Relaxed structures: SrCo4O8

One point defect at a time was put into SrCo4O8: Co vacancy (site 2 of 2); Co interstitial. The perfect cell has 26 atoms. Its lattice was held, and the atoms relaxed.

SrCo4O8 (R-3m), spin-polarized, relaxed in r2SCAN:
{"group": "R-3m", "cell": {"a": 5.585, "c": 17.535}, "sites": [["Co", "3b", 0, 0, 0.5], ["Co", "9d", 0, 0.5, 0.5], ["O", "6c", 0, 0, 0.22], ["O", "18h", 0.0001, 0.5001, 0.222], ["Sr", "3a", 0, 0, 0]]}

SrCo4O8 (R-3m), spin-polarized, relaxed in PBEsol:
{"group": "R-3m", "cell": {"a": 5.589, "c": 17.274}, "sites": [["Co", "3b", 0, 0, 0.5], ["Co", "9d", 0, 0.5, 0.5], ["O", "6c", 0, 0, 0.2204], ["O", "18h", 0.0007, 0.5003, 0.2223], ["Sr", "3a", 0, 0, 0]]}

A neutral Co vacancy (site 2 of 2) in SrCo4O8 (R-3m), 26-atom cell, spin-polarized, relaxed in r2SCAN:
{"group": "C2/m", "cell": {"a": 9.674, "b": 5.585, "c": 12.127, "beta": 105.42}, "sites": [["Co", "2a", 0, 0, 0], ["Co", "2b", 0, 0.5, 0], ["Co", "2c", 0, 0, 0.5], ["Co", "4e", 0.25, 0.25, 0], ["Co", "4f", 0.25, 0.25, 0.5], ["O", "4i", 0.1384, 0, 0.4128], ["O", "4i", 0.1385, 0.5, 0.9174], ["O", "4i", 0.1402, 0, 0.92], ["O", "4i", 0.1558, 0.5, 0.4152], ["O", "8j", 0.1114, 0.2492, 0.0832], ["O", "8j", 0.1179, 0.2289, 0.5825], ["Sr", "4i", 0.231, 0.5, 0.7431]]}

A neutral Co vacancy (site 2 of 2) in SrCo4O8 (R-3m), 26-atom cell, spin-polarized, relaxed in PBEsol:
{"group": "C2/m", "cell": {"a": 9.68, "b": 5.589, "c": 11.959, "beta": 105.65}, "sites": [["Co", "2b", 0, 0.5, 0], ["Co", "2c", 0, 0, 0.5], ["Co", "2d", 0, 0.5, 0.5], ["Co", "4e", 0.25, 0.25, 0], ["Co", "4f", 0.25, 0.25, 0.5], ["O", "4i", 0.1381, 0, 0.4173], ["O", "4i", 0.1382, 0.5, 0.9132], ["O", "4i", 0.14, 0.5, 0.4193], ["O", "4i", 0.1536, 0, 0.9171], ["O", "8j", 0.1116, 0.251, 0.5835], ["O", "8j", 0.118, 0.2719, 0.0837], ["Sr", "4i", 0.2243, 0, 0.2397]]}

A neutral Co interstitial in SrCo4O8 (R-3m), 26-atom cell, spin-polarized, relaxed in r2SCAN:
27
Lattice="-5.5851 0 0 2.7925 -4.8368 0 2.7925 -1.6123 11.6902" pbc="T T T"
Sr -2.776 -4.788 0.051
O -2.776 -3.201 2.096
O 0.016 -3.175 2.133
O -4.195 -0.744 2.096
O -1.358 -0.744 2.096
Co -2.776 -1.563 3.037
Co -1.38 -3.981 3.076
Co 1.412 -3.981 3.076
Co 0.016 -1.563 3.076
O 0.016 -4.804 4.025
O -1.394 -2.361 4.025
O 1.427 -2.361 4.025
O 2.809 -4.788 4.235
Sr 0.016 -3.175 5.809
Co 2.809 -4.788 6.225
O -1.447 -4.02 7.584
O 1.479 -4.02 7.584
O -2.776 -1.563 7.63
O 0.016 -1.486 7.584
Co 0.016 -4.824 8.621
Co -1.412 -2.351 8.621
Co 1.444 -2.351 8.621
Co 2.809 -4.788 8.735
O 0.016 -3.175 9.468
O 1.384 -5.61 9.64
O 4.233 -5.61 9.64
O 2.809 -3.143 9.64
